Relaxed point defects in ZnMg3S4 (P-43m)

Each is one defect in a periodic cell, named by the atoms that it adds and removes. Nearby atoms may have rearranged, and its site needn't be the most stable one. Unless it was free, the lattice is the bulk crystal's, which may come from another functional.

One S vacancy (Mg18S23Zn6, charge -3, atomic moments summing to 0.3 μB), relaxed in r2SCAN:
47
Lattice="-5.5941 -5.5941 5.5941 -5.5941 5.5941 5.5941 -5.5941 0 -11.1883" pbc="T T T"
Mg -8.369 -0.074 -8.355
S -7.002 1.408 -6.991
S -9.79 -1.451 -6.879
Zn -5.617 0.025 -5.706
Zn -11.164 -0.064 -5.566
Mg -8.391 2.844 -5.607
Zn -10.909 -4.924 -5.277
Mg -8.537 -3.144 -5.289
S -6.946 -1.322 -4.31
S -4.275 1.382 -4.274
S -12.462 -1.45 -4.18
S -9.825 1.38 -4.237
Mg -10.885 -3.148 -2.959
Mg -5.736 -2.855 -2.859
Mg -2.859 -0.009 -2.856
Mg -8.414 -0.046 -2.842
Mg -11.21 2.844 -2.819
Mg -13.906 -0.069 -2.726
S -9.768 4.302 -1.468
S -4.275 -1.42 -1.416
S -9.864 -1.328 -1.359
S -12.527 1.404 -1.364
S -6.973 1.356 -1.4
Mg -8.426 -2.827 -0.092
Mg -8.431 2.818 -0.068
Zn -11.234 0.012 -0.003
Zn -5.596 -0.015 -0.036
S -6.959 -1.381 1.332
S -12.623 -1.287 1.42
S -4.232 1.312 1.364
S -9.81 1.373 1.368
S -6.975 4.161 1.375
Mg -14.146 0.485 2.622
Mg -11.219 -2.76 2.768
Mg -5.581 -2.825 2.824
Mg -8.391 -0.024 2.791
Mg -5.558 2.769 2.833
S -7.083 -4.197 4.085
S -6.956 1.316 4.242
S -4.223 4.201 4.208
S -9.806 -1.396 4.257
S -12.474 1.307 4.333
Mg -8.325 -2.847 5.617
Mg -8.384 2.793 5.609
Zn -11.139 -0.019 5.678
S -6.993 4.209 6.946
S -9.749 1.332 7.019

One Mg vacancy (Mg17S24Zn6, charge -2), relaxed in r2SCAN:
47
Lattice="-5.5941 -5.5941 5.5941 -5.5941 5.5941 5.5941 -5.5941 0 -11.1883" pbc="T T T"
Mg -8.316 0.04 -8.35
S -6.922 1.377 -6.97
Zn -11.218 -0.028 -5.553
Zn -5.683 0.03 -5.632
Mg -8.317 2.77 -5.64
Mg -8.464 -2.824 -5.548
S -9.859 -4.217 -4.219
S -6.983 -1.372 -4.208
S -12.522 -1.35 -4.243
S -4.235 1.349 -4.214
S -9.814 1.401 -4.244
Mg -5.63 -2.797 -2.793
Mg -13.901 -0.038 -2.822
Mg -8.474 -0.039 -2.774
Mg -2.796 0 -2.797
Mg -11.188 2.8 -2.797
Mg -5.605 2.798 -2.809
S -15.39 -1.373 -1.388
S -4.235 -1.376 -1.364
S -9.852 -1.35 -1.353
S -6.964 1.358 -1.369
S -12.562 1.401 -1.35
S -9.825 4.221 -1.348
Mg -8.473 -2.762 -0.042
Zn -16.691 0.029 0.035
Zn -11.158 -0.029 -0.043
Zn -5.594 0.008 0.008
Mg -8.401 2.79 -0.004
S -6.963 -1.377 1.362
S -12.558 -1.346 1.391
S -9.825 1.384 1.393
S -4.208 1.361 1.351
S -6.952 4.219 1.362
Mg -5.581 -2.796 2.807
Mg -14.059 0.041 2.755
Mg -8.39 0.002 2.796
Mg -5.556 2.797 2.791
S -6.952 -4.244 4.212
S -9.816 -1.377 4.23
S -4.223 -1.346 4.203
S -12.573 1.362 4.243
S -6.955 1.385 4.2
Mg -8.309 -2.763 5.636
Zn -11.187 0.007 5.582
Mg -8.379 2.79 5.598
S -6.955 4.221 6.942
S -9.818 1.357 6.96

One interstitial S atom (Mg18S25Zn6, charge -2), loosely relaxed in r2SCAN:
49
Lattice="-5.5941 -5.5941 5.5941 -5.5941 5.5941 5.5941 -5.5941 0 -11.1883" pbc="T T T"
Mg -8.319 -0.049 -8.371
S -6.897 1.492 -7.107
S -9.817 -1.376 -6.939
Zn -5.415 0.202 -5.814
Zn -11.174 -0.005 -5.582
Mg -8.323 2.771 -5.564
Mg -8.427 -2.738 -5.354
S -10.095 -4.475 -4.518
S -6.712 -1.049 -4.503
S -12.476 -1.385 -4.198
S -9.789 1.329 -4.215
Mg -2.88 -0.048 -2.941
S -8.374 -2.79 -2.816
Mg -10.901 -2.748 -2.828
Mg -5.851 -2.744 -2.799
Mg -8.377 -0.207 -2.813
Mg -11.168 2.789 -2.789
Mg -13.881 -0.048 -2.678
S -9.724 4.282 -1.49
S -4.284 -1.385 -1.42
S -6.968 1.332 -1.409
S -12.626 1.504 -1.281
S -10.042 -1.053 -1.125
Mg -8.327 -2.734 -0.271
Mg -8.432 2.774 -0.058
Zn -5.59 -0.002 -0.039
Zn -11.333 0.198 0.188
S -9.719 -4.086 1.253
S -6.94 -1.375 1.322
S -4.17 1.287 1.347
S -6.959 4.067 1.411
S -12.623 -1.312 1.458
S -9.857 1.492 1.482
Mg -11.182 -2.804 2.76
Mg -5.584 -2.834 2.787
Mg -8.442 -0.051 2.752
Mg -13.971 0.277 2.781
Mg -5.584 2.64 2.788
S -7.024 -4.326 4.091
S -7 1.286 4.225
S -4.205 4.067 4.161
S -9.714 -1.514 4.252
S -12.26 1.125 4.489
Zn -5.744 5.365 5.405
Mg -8.506 2.701 5.542
Mg -8.257 -2.893 5.625
Zn -11.022 -0.227 5.754
S -7.047 4.08 6.912
S -9.742 1.265 7.073

One interstitial S atom (Mg18S25Zn6, charge -1, atomic moments summing to 0.7 μB), relaxed in r2SCAN:
49
Lattice="-5.5941 -5.5941 5.5941 -5.5941 5.5941 5.5941 -5.5941 0 -11.1883" pbc="T T T"
Mg -8.325 -0.049 -8.396
S -6.906 1.431 -7.056
Zn -5.445 0.108 -5.772
Mg -8.339 2.772 -5.583
Mg -8.456 -2.722 -5.412
S -9.995 -4.453 -4.481
S -6.755 -1.162 -4.448
S -12.49 -1.377 -4.23
S -9.8 1.332 -4.236
Mg -11.041 -2.793 -2.852
Mg -2.831 -0.046 -2.91
Mg -5.791 -2.733 -2.761
Mg -8.366 -0.102 -2.823
Mg -11.172 2.778 -2.804
Mg -13.907 -0.038 -2.732
S -8.599 -2.627 -2.602
S -9.744 4.238 -1.465
S -4.246 -1.381 -1.413
S -6.947 1.335 -1.4
S -12.624 1.476 -1.3
S -10.022 -1.055 -1.124
Mg -8.31 -2.781 -0.136
Zn -5.56 -0.007 -0.04
Mg -8.407 2.768 -0.047
Zn -11.388 0.227 0.227
S -9.753 -4.153 1.276
S -6.921 -1.37 1.326
S -4.161 1.297 1.335
S -12.617 -1.328 1.445
S -6.942 4.104 1.375
S -9.853 1.47 1.46
Mg -11.171 -2.81 2.763
Mg -5.568 -2.839 2.772
Mg -8.415 -0.043 2.752
Mg -14.004 0.205 2.816
Mg -5.573 2.666 2.758
S -6.97 -4.322 4.119
S -4.189 4.083 4.144
S -9.71 -1.501 4.221
S -4.223 -1.373 4.222
S -6.979 1.307 4.201
S -12.299 1.145 4.397
Zn -5.669 5.382 5.418
Mg -8.455 2.72 5.543
Mg -8.268 -2.89 5.597
Zn -5.58 -0.002 5.569
Zn -11.026 -0.21 5.68
S -7.002 4.112 6.908
S -9.757 1.279 7.01

One interstitial Mg atom (Mg19S24Zn6, charge +1, atomic moments summing to 0.6 μB), loosely relaxed in r2SCAN:
49
Lattice="-5.5941 -5.5941 5.5941 -5.5941 5.5941 5.5941 -5.5941 0 -11.1883" pbc="T T T"
S -6.913 1.326 -6.995
Mg -8.449 -2.517 -5.642
Mg -8.464 2.507 -5.569
Zn -5.61 0.016 -5.522
S -9.699 -4.266 -4.294
S -6.957 -1.333 -4.184
S -9.928 1.243 -4.166
S -4.239 1.387 -4.209
Mg -11.161 2.861 -2.851
Mg -11.156 -2.8 -2.797
Mg -5.601 -2.804 -2.784
Mg -2.809 0 -2.809
Mg -8.363 0.015 -2.742
Mg -5.59 2.737 -2.712
S -12.88 1.646 -1.649
S -9.731 -1.443 -1.389
S -15.27 -1.329 -1.351
S -4.251 -1.336 -1.381
S -6.955 1.333 -1.279
S -9.927 4.157 -1.214
Mg -8.35 -2.813 0.05
Mg -13.607 -0.013 -0.003
Zn -10.983 -0.014 -0.019
Zn -5.583 -0.012 0.038
Mg -8.349 2.795 0.067
S -6.952 -1.354 1.383
S -9.769 1.383 1.425
S -4.208 1.389 1.354
S -6.915 4.264 1.385
S -12.922 -1.675 1.655
Mg -2.775 0.013 2.735
Mg -5.562 -2.787 2.752
Mg -8.347 0.012 2.827
Mg -5.563 2.802 2.777
Mg -14.09 -0.064 3.063
S -6.917 -4.226 4.182
S -9.815 -1.361 4.209
S -4.306 -1.243 4.153
S -12.565 1.358 4.232
S -6.936 1.426 4.233
Zn -5.641 -5.562 5.541
Mg -8.399 -2.823 5.534
Zn -11.201 -0.013 5.543
Mg -8.396 2.849 5.543
Zn -5.659 0.002 5.572
S -9.88 1.41 6.824
S -6.938 -1.446 6.908
S -6.913 4.278 6.882
Mg -8.426 0.027 8.103

S in place of one Mg atom (Mg17S25Zn6, charge +2), loosely relaxed in r2SCAN:
48
Lattice="-5.5941 -5.5941 5.5941 -5.5941 5.5941 5.5941 -5.5941 0 -11.1883" pbc="T T T"
S -6.887 1.509 -7.077
Zn -11.064 0.07 -5.681
Mg -8.387 -2.757 -5.624
Mg -8.437 2.899 -5.555
Zn -5.452 -0.061 -5.519
S -9.863 -4.272 -4.288
S -6.959 -1.336 -4.27
S -9.806 1.374 -4.243
S -4.256 1.399 -4.213
S -12.477 -1.469 -4.1
S -11.22 -2.777 -2.785
Mg -5.589 -2.783 -2.796
Mg -8.373 0.018 -2.833
Mg -2.816 0.006 -2.794
Mg -11.212 2.789 -2.804
Mg -5.621 2.802 -2.743
S -4.236 -1.358 -1.363
S -6.997 1.339 -1.358
S -12.581 1.362 -1.362
S -9.843 4.214 -1.378
S -9.913 -1.331 -1.343
Zn -0.114 -0.051 -0.062
Mg -8.381 -2.835 0.018
Zn -5.621 -0.022 -0.015
Mg -8.402 2.784 0.006
Zn -11.286 0.079 0.092
S -6.988 -1.365 1.346
S -12.577 -1.35 1.4
S -9.835 1.356 1.369
S -4.285 1.367 1.37
S -7.002 4.232 1.367
Mg -2.836 -0.013 2.686
Mg -5.606 -2.797 2.755
Mg -8.416 -0.032 2.802
Mg -5.674 2.777 2.794
Mg -13.99 0.002 2.851
S -6.967 -4.206 4.216
S -4.207 -1.35 4.193
S -12.562 1.382 4.219
S -4.286 4.208 4.228
S -9.828 -1.368 4.27
S -6.981 1.306 4.274
Mg -8.457 -2.878 5.57
Zn -11.227 -0.014 5.604
Mg -8.432 2.775 5.588
S -6.979 4.204 6.948
S -9.828 1.327 6.958
Mg -8.471 0.024 8.47

S in place of one Mg atom (Mg17S25Zn6, charge -2), loosely relaxed in r2SCAN:
48
Lattice="-5.5941 -5.5941 5.5941 -5.5941 5.5941 5.5941 -5.5941 0 -11.1883" pbc="T T T"
Mg -8.267 0.042 -8.399
S -9.693 -1.398 -7.016
S -6.913 1.264 -6.876
S -9.843 4.223 -6.914
Zn -10.845 0.199 -5.795
Mg -8.237 2.83 -5.669
Mg -8.368 -2.892 -5.555
Zn -5.6 -0.056 -5.568
S -9.789 -4.244 -4.218
S -6.933 -1.437 -4.181
S -4.216 1.302 -4.16
S -9.672 1.436 -4.23
S -12.517 4.182 -4.226
S -12.607 -2.241 -3.378
Mg -13.89 -0.149 -2.764
Mg -8.412 -0.087 -2.761
Mg -11.15 2.76 -2.796
Mg -5.608 2.755 -2.779
Mg -2.785 -0.026 -2.711
S -12.495 1.319 -1.368
S -9.793 -1.378 -1.33
S -4.225 -1.428 -1.302
S -6.956 1.311 -1.34
S -9.781 4.17 -1.336
Mg -8.462 -2.815 0
Zn -11.078 -0.05 -0.008
Zn -5.639 -0.077 0.041
Mg -8.372 2.747 0.038
Zn -16.698 0.028 0.079
S -6.99 -1.432 1.422
S -12.498 -1.348 1.406
S -9.783 1.346 1.446
S -4.281 1.273 1.368
S -6.97 4.237 1.381
Mg -5.527 2.847 2.749
Mg -14.017 0.01 2.778
Mg -5.6 -2.814 2.87
Mg -8.38 -0.054 2.884
Mg -11.188 2.747 2.85
S -6.922 1.464 4.133
S -6.966 -4.235 4.302
S -9.857 -1.436 4.281
S -12.56 1.334 4.277
Zn -11.173 0 5.626
Mg -8.367 2.724 5.662
Mg -8.341 -2.823 5.762
S -7.117 -0.717 6.312
S -9.842 1.337 7.046

S in place of one Mg atom (Mg17S25Zn6, charge -4), loosely relaxed in r2SCAN:
48
Lattice="-5.5941 -5.5941 5.5941 -5.5941 5.5941 5.5941 -5.5941 0 -11.1883" pbc="T T T"
S -6.96 -1.328 -9.731
Mg -8.246 0.331 -8.382
S -9.676 -1.291 -7.073
S -6.723 1.025 -6.585
Mg -8.207 2.854 -5.924
Mg -8.434 -2.85 -5.589
Zn -5.457 -0.272 -5.366
Zn -11.193 -5.354 -5.344
S -9.675 1.526 -4.329
S -9.834 -4.052 -4.054
S -6.94 -1.58 -4.089
S -4.11 1.24 -4.072
S -13.809 -2.737 -2.867
Mg -8.502 -0.089 -2.89
Mg -13.87 -0.217 -2.812
Mg -5.596 2.744 -2.827
Mg -11.131 2.795 -2.804
Mg -2.634 -0.065 -2.64
S -6.995 1.248 -1.481
S -4.15 -1.549 -1.385
S -9.863 -1.368 -1.385
S -12.512 1.358 -1.375
S -9.663 4.073 -1.294
S -15.542 -1.032 -1.112
Mg -8.546 -2.853 -0.051
Zn -5.7 -0.231 -0.144
Zn -11.105 -0.029 -0.026
Mg -8.208 2.688 0.072
S -4.406 1.113 1.068
S -7.043 -1.495 1.358
S -12.523 -1.353 1.357
S -9.717 1.293 1.41
S -6.824 4.227 1.395
Mg -14.056 0.001 2.748
Mg -5.105 2.921 2.711
Mg -5.558 -2.763 2.843
Mg -8.251 -0.027 2.924
Mg -11.14 2.618 2.851
S -6.791 1.654 3.941
S -9.852 -1.389 4.215
S -6.977 -4.096 4.332
S -12.59 1.301 4.268
Zn -5.355 0.285 5.321
Zn -11.14 0.021 5.607
Mg -8.222 2.694 5.65
Mg -8.352 -2.704 5.841
S -7.04 -0.701 6.341
S -9.815 1.382 7.003

S in place of one Mg atom (Mg17S25Zn6, charge +3, atomic moments summing to 0.7 μB), relaxed in r2SCAN:
48
Lattice="-5.5941 -5.5941 5.5941 -5.5941 5.5941 5.5941 -5.5941 0 -11.1883" pbc="T T T"
S -6.854 1.69 -7.127
Mg -8.358 -2.727 -5.675
Mg -8.459 2.979 -5.542
Zn -5.304 -0.241 -5.331
S -9.71 -4.373 -4.399
S -9.79 1.395 -4.271
S -6.953 -1.391 -4.235
S -4.261 1.389 -4.166
S -12.443 -1.466 -3.964
Mg -8.37 0.015 -2.893
Mg -11.213 2.796 -2.821
S -11.305 -2.672 -2.725
Mg -2.782 0.018 -2.748
Mg -5.632 2.777 -2.685
S -10.104 -1.452 -1.474
S -4.227 -1.364 -1.367
S -7.033 1.286 -1.359
S -12.574 1.361 -1.382
S -9.843 4.19 -1.368
Zn -0.101 -0.031 -0.068
Mg -8.384 -2.913 0.03
Zn -5.623 -0.053 -0.025
Mg -8.399 2.753 0.007
Zn -11.387 0.128 0.156
S -7.032 -1.381 1.309
S -12.568 -1.364 1.437
S -9.841 1.318 1.354
S -4.318 1.366 1.359
S -7.033 4.24 1.358
Mg -2.814 0.021 2.626
Mg -5.614 -2.762 2.735
Mg -8.438 -0.073 2.799
Mg -11.162 2.767 2.832
Mg -5.711 2.786 2.765
Mg -13.97 -0.02 2.895
S -6.943 -4.164 4.235
S -4.17 -1.308 4.152
S -7.021 1.318 4.239
S -12.549 1.36 4.24
S -4.318 4.207 4.209
S -9.831 -1.378 4.307
Zn -5.359 0.237 5.329
Mg -8.466 -2.894 5.587
Zn -11.219 -0.018 5.639
Mg -8.425 2.792 5.597
S -6.956 4.221 6.939
S -9.83 1.351 6.96
Mg -8.528 0.061 8.499

S in place of one Mg atom (Mg17S25Zn6, charge +1, atomic moments summing to 0.7 μB), relaxed in r2SCAN:
48
Lattice="-5.5941 -5.5941 5.5941 -5.5941 5.5941 5.5941 -5.5941 0 -11.1883" pbc="T T T"
S -6.932 1.319 -6.845
Mg -8.44 -2.79 -5.613
Mg -8.418 2.832 -5.568
Zn -5.524 -0.083 -5.515
S -9.81 -4.289 -4.295
S -6.974 -1.408 -4.23
S -9.84 1.375 -4.239
S -4.245 1.352 -4.188
Mg -8.388 0.006 -2.884
Mg -2.779 -0.012 -2.778
Mg -11.209 2.807 -2.799
Mg -5.613 2.773 -2.743
S -11.42 -2.505 -2.517
S -9.999 -1.376 -1.376
S -4.233 -1.372 -1.372
S -7.011 1.306 -1.365
S -12.585 1.375 -1.374
S -9.832 4.201 -1.351
Mg -8.394 -2.899 0.017
Zn -5.598 -0.026 -0.013
Mg -8.399 2.773 0.004
Zn -11.351 0.098 0.118
S -7.015 -1.377 1.313
S -4.225 1.358 1.345
S -12.575 -1.384 1.411
S -9.84 1.341 1.364
S -6.977 4.218 1.352
Mg -2.76 0.008 2.738
Mg -5.606 -2.771 2.758
Mg -14.032 -0.002 2.812
Mg -8.416 -0.034 2.795
Mg -11.189 2.779 2.815
Mg -5.606 2.787 2.762
S -6.94 -4.212 4.207
S -4.21 -1.33 4.177
S -12.567 1.343 4.218
S -6.984 1.366 4.191
S -4.225 4.202 4.194
S -9.819 -1.387 4.257
Zn -5.531 0.081 5.482
Mg -8.367 -2.826 5.592
Zn -11.202 -0.019 5.595
Mg -8.396 2.795 5.583
S -6.919 -1.245 6.917
S -9.847 1.372 6.931
S -6.945 4.223 6.927
Mg -8.445 0.041 8.394
Zn -11.186 -0.009 11.145

S in place of one Mg atom (Mg17S25Zn6, charge -1, atomic moments summing to 0.7 μB), loosely relaxed in r2SCAN:
48
Lattice="-5.5941 -5.5941 5.5941 -5.5941 5.5941 5.5941 -5.5941 0 -11.1883" pbc="T T T"
Mg -8.279 0.022 -8.411
S -9.741 -1.382 -7.011
S -9.798 4.205 -6.952
S -6.949 1.23 -6.831
Zn -10.882 0.21 -5.787
Mg -8.255 2.828 -5.612
Mg -8.395 -2.844 -5.544
Zn -5.577 -0.07 -5.53
S -9.854 -4.197 -4.213
S -6.946 -1.427 -4.17
S -4.223 1.336 -4.176
S -9.723 1.421 -4.215
S -12.501 4.201 -4.249
S -12.525 -2.475 -3.173
Mg -8.416 -0.074 -2.751
Mg -2.788 -0.016 -2.759
Mg -11.161 2.792 -2.779
Mg -5.609 2.787 -2.782
Mg -13.897 -0.041 -2.731
S -9.847 -1.381 -1.365
S -6.958 1.334 -1.354
S -4.213 -1.402 -1.329
S -12.503 1.363 -1.335
S -9.789 4.194 -1.332
Mg -8.467 -2.8 -0.028
Zn -16.686 0.023 0.042
Zn -11.089 -0.04 -0.001
Zn -5.623 -0.045 0.004
Mg -8.372 2.762 0.026
S -6.97 -1.416 1.373
S -12.527 -1.313 1.415
S -4.253 1.305 1.366
S -9.784 1.355 1.427
S -6.956 4.231 1.373
Mg -5.584 -2.815 2.807
Mg -8.372 -0.052 2.829
Mg -14.045 0.051 2.795
Mg -11.184 2.751 2.847
Mg -5.557 2.822 2.762
S -6.927 -4.255 4.246
S -6.919 1.398 4.182
S -9.817 -1.414 4.266
S -12.556 1.34 4.274
Zn -11.168 -0.008 5.611
Mg -8.361 2.766 5.627
Mg -8.344 -2.878 5.652
S -7.042 -0.969 6.531
S -9.795 1.336 6.999

S in place of one Mg atom (Mg17S25Zn6, charge -3, atomic moments summing to 0.7 μB), relaxed in r2SCAN:
48
Lattice="-5.5941 -5.5941 5.5941 -5.5941 5.5941 5.5941 -5.5941 0 -11.1883" pbc="T T T"
S -6.949 -1.367 -9.74
Mg -8.22 0.259 -8.403
S -9.666 -1.327 -7.051
S -6.777 1.092 -6.665
Mg -8.175 2.88 -5.863
Zn -10.863 0.211 -5.782
Mg -8.416 -2.865 -5.567
Zn -11.192 -5.425 -5.361
Zn -5.518 -0.233 -5.417
S -9.643 1.504 -4.288
S -9.848 -4.093 -4.095
S -6.942 -1.545 -4.104
S -4.147 1.247 -4.112
S -13.555 -2.542 -3.073
Mg -13.953 -0.11 -2.782
Mg -8.456 -0.081 -2.829
Mg -5.598 2.744 -2.83
Mg -11.121 2.777 -2.793
Mg -2.67 -0.062 -2.683
S -4.163 -1.515 -1.37
S -9.866 -1.368 -1.39
S -6.953 1.264 -1.421
S -12.515 1.352 -1.374
S -9.694 4.108 -1.303
S -15.517 -1.138 -1.125
Mg -8.544 -2.846 -0.058
Zn -5.682 -0.221 -0.075
Zn -11.1 -0.029 -0.027
Mg -8.241 2.716 0.059
S -4.368 1.115 1.18
S -7.047 -1.491 1.367
S -12.512 -1.339 1.372
S -9.728 1.32 1.408
S -6.826 4.197 1.418
Mg -5.115 2.907 2.72
Mg -14.053 0.015 2.753
Mg -5.577 -2.762 2.853
Mg -8.281 -0.014 2.884
Mg -11.15 2.647 2.853
S -6.779 1.553 4.044
S -9.863 -1.38 4.208
S -6.967 -4.15 4.315
S -12.586 1.307 4.272
Zn -11.166 0.012 5.618
Mg -8.258 2.72 5.639
Mg -8.427 -2.766 5.724
S -7.107 -0.705 6.331
S -9.834 1.391 7.002

S in place of one Zn atom (Mg18S25Zn5, charge +4), loosely relaxed in r2SCAN:
48
Lattice="-5.5941 -5.5941 5.5941 -5.5941 5.5941 5.5941 -5.5941 0 -11.1883" pbc="T T T"
S -6.974 1.369 -6.932
Mg -8.246 -2.698 -5.726
Zn -5.603 0.001 -5.519
Mg -8.285 2.713 -5.413
S -9.984 -4.404 -4.418
S -6.978 -1.374 -4.211
S -9.833 1.324 -4.248
S -4.233 1.379 -4.212
Mg -2.934 -0.147 -2.917
Mg -13.868 0.148 -2.904
Mg -8.377 -0.01 -2.772
Mg -5.594 2.789 -2.784
Mg -11.302 -2.7 -2.668
Mg -10.992 2.698 -2.688
S -9.8 -1.387 -1.375
S -12.505 1.359 -1.375
S -6.987 1.394 -1.369
S -4.276 -1.331 -1.342
S -9.849 4.282 -1.338
Mg -8.393 -2.821 -0.001
Zn -11.08 0.006 0.023
Zn -5.704 0.005 -0.022
Mg -8.394 2.813 -0.001
S -12.507 -1.331 1.341
S -6.937 4.28 1.333
S -6.981 -1.391 1.372
S -9.797 1.395 1.371
S -4.273 1.365 1.366
Mg -5.472 -2.7 2.661
Mg -5.778 2.711 2.687
Mg -8.404 -0.013 2.767
Mg -11.193 2.791 2.783
Mg -13.846 -0.147 2.918
Mg -2.921 0.162 2.906
S -9.805 -1.375 4.207
S -4.221 -1.383 4.222
S -6.942 1.325 4.236
S -12.551 1.38 4.214
S -6.783 -4.399 4.39
Mg -8.506 2.695 5.394
Zn -11.18 -0.002 5.518
S -5.593 -5.582 5.589
Zn -5.593 -0.014 5.591
Mg -8.525 -2.7 5.712
S -6.77 4.414 6.767
S -9.804 1.365 6.925
S -6.96 -1.386 6.96
S -9.987 -1.187 9.988

S in place of one Zn atom (Mg18S25Zn5, charge +3, atomic moments summing to 0.7 μB), loosely relaxed in r2SCAN:
48
Lattice="-5.5941 -5.5941 5.5941 -5.5941 5.5941 5.5941 -5.5941 0 -11.1883" pbc="T T T"
S -6.865 -1.125 -9.911
S -6.906 1.314 -6.919
Mg -8.306 -2.73 -5.701
Zn -5.566 -0.035 -5.494
Mg -8.282 2.724 -5.512
S -10.046 -4.314 -4.321
S -9.823 1.366 -4.25
S -6.994 -1.389 -4.209
S -4.224 1.375 -4.182
Mg -2.883 -0.109 -2.852
Mg -8.395 0.002 -2.785
Mg -5.606 2.802 -2.777
Mg -11.318 -2.689 -2.668
Mg -11.039 2.739 -2.717
S -15.138 -1.623 -1.638
S -9.818 -1.368 -1.367
S -4.274 -1.359 -1.358
S -12.536 1.376 -1.397
S -6.983 1.375 -1.365
S -9.826 4.258 -1.335
Mg -8.415 -2.813 0.004
Zn -11.133 0.022 0.01
Zn -5.699 -0.039 -0.028
Mg -8.378 2.803 0.013
S -12.529 -1.333 1.343
S -4.273 1.316 1.321
S -6.993 -1.401 1.391
S -9.805 1.381 1.363
S -6.943 4.27 1.36
Mg -5.509 -2.731 2.724
Mg -5.675 2.728 2.697
Mg -8.403 0.002 2.789
Mg -11.195 2.778 2.778
Mg -13.885 -0.116 2.892
Mg -2.903 0.168 2.903
S -9.827 -1.352 4.224
S -4.222 -1.36 4.22
S -12.571 1.387 4.216
S -6.949 1.371 4.229
S -6.899 -4.29 4.427
Mg -8.471 2.746 5.459
Zn -11.203 0.017 5.554
Zn -5.582 0.036 5.574
S -5.683 -5.494 5.67
Mg -8.53 -2.69 5.72
S -6.915 -1.367 6.911
S -9.809 1.385 6.94
Mg -8.29 0.076 8.277

Mg in place of one S atom (Mg19S23Zn6, charge +4), relaxed in r2SCAN:
48
Lattice="-5.5941 -5.5941 5.5941 -5.5941 5.5941 5.5941 -5.5941 0 -11.1883" pbc="T T T"
S -6.958 -1.259 -9.732
Mg -7.05 1.425 -9.715
S -6.938 1.295 -7.144
S -9.878 -1.644 -6.699
Mg -7.919 -2.63 -5.759
Zn -5.354 0.022 -5.684
Mg -8.458 2.634 -5.585
Zn -11.19 -0.098 -5.49
S -6.745 -1.248 -4.273
S -9.801 1.249 -4.209
S -12.584 -1.574 -4.146
Mg -2.776 -0.01 -2.856
Mg -8.202 0.054 -2.809
Mg -11.077 2.759 -2.835
Mg -11.637 -2.062 -1.916
S -9.696 4.239 -1.499
S -12.446 1.256 -1.431
S -6.791 1.427 -1.383
S -4.093 -1.341 -1.345
S -9.569 -1.241 -1.301
Zn -5.512 -0.029 -0.06
Mg -8.206 -2.736 0.018
Zn -10.912 0.133 0.044
Mg -8.261 2.839 -0.038
S -12.447 -1.435 1.08
S -9.668 -4.202 1.262
S -6.799 -1.32 1.421
S -4.061 1.338 1.38
S -9.682 1.491 1.37
S -6.85 4.267 1.365
Mg -11.097 -2.843 2.63
Mg -5.591 2.703 2.74
Mg -5.591 -2.871 2.83
Mg -8.286 0.07 2.755
Mg -11.044 2.881 2.793
Mg -13.477 -0.313 2.952
Mg -3.134 -0.219 3.016
S -9.928 -1.21 4.026
S -12.477 1.458 4.144
S -4.175 4.125 4.174
S -6.859 1.316 4.32
S -6.984 -4.212 4.412
Zn -5.942 5.056 5.119
Mg -8.697 -2.577 5.436
Zn -11.192 0.081 5.553
Mg -8.376 2.751 5.601
S -9.824 1.372 6.953
Mg -8.459 0.031 8.348

Mg in place of one S atom (Mg19S23Zn6, charge -2), loosely relaxed in r2SCAN:
48
Lattice="-5.5941 -5.5941 5.5941 -5.5941 5.5941 5.5941 -5.5941 0 -11.1883" pbc="T T T"
Mg -5.525 0.21 -9.865
Mg -8.455 0.016 -8.235
S -6.989 1.362 -6.853
S -9.911 -1.297 -6.799
S -9.902 4.114 -6.806
Zn -5.677 -0.099 -5.585
Zn -11.256 0.076 -5.466
Mg -8.382 2.811 -5.48
Mg -8.626 -3.221 -5.389
S -4.303 1.301 -4.294
S -7.027 -1.506 -4.249
S -9.799 1.359 -4.112
S -12.631 -1.165 -4.029
S -12.708 3.99 -3.899
Mg -11.238 -2.876 -2.892
Mg -2.819 -0.065 -2.947
Mg -8.379 -0.103 -2.792
Mg -11.18 2.653 -2.603
Mg -14.169 0.131 -2.49
S -9.809 -1.474 -1.358
S -4.178 -1.374 -1.397
S -6.951 1.357 -1.434
S -9.79 4.249 -1.374
S -12.462 1.267 -1.163
Zn -5.534 0.077 -0.091
Mg -8.357 -2.855 0.047
Mg -8.37 2.762 -0.028
Zn -11.121 -0.131 0.081
S -6.944 -1.225 1.231
S -6.906 4.144 1.347
S -9.761 1.329 1.404
S -4.174 1.327 1.351
S -12.507 -1.381 1.5
Mg -5.494 -2.572 2.616
Mg -13.992 0.261 2.734
Mg -11.19 2.754 2.796
Mg -5.516 2.75 2.825
Mg -11.076 -2.803 2.852
Mg -8.359 -0.056 2.86
S -7.282 -3.837 3.633
S -6.96 1.373 4.238
S -9.707 -1.439 4.342
S -12.466 1.341 4.32
Zn -5.226 -4.247 4.759
Zn -11.093 -0.062 5.607
Mg -8.363 2.774 5.608
Mg -8.006 -2.962 5.781
S -9.813 1.374 6.943
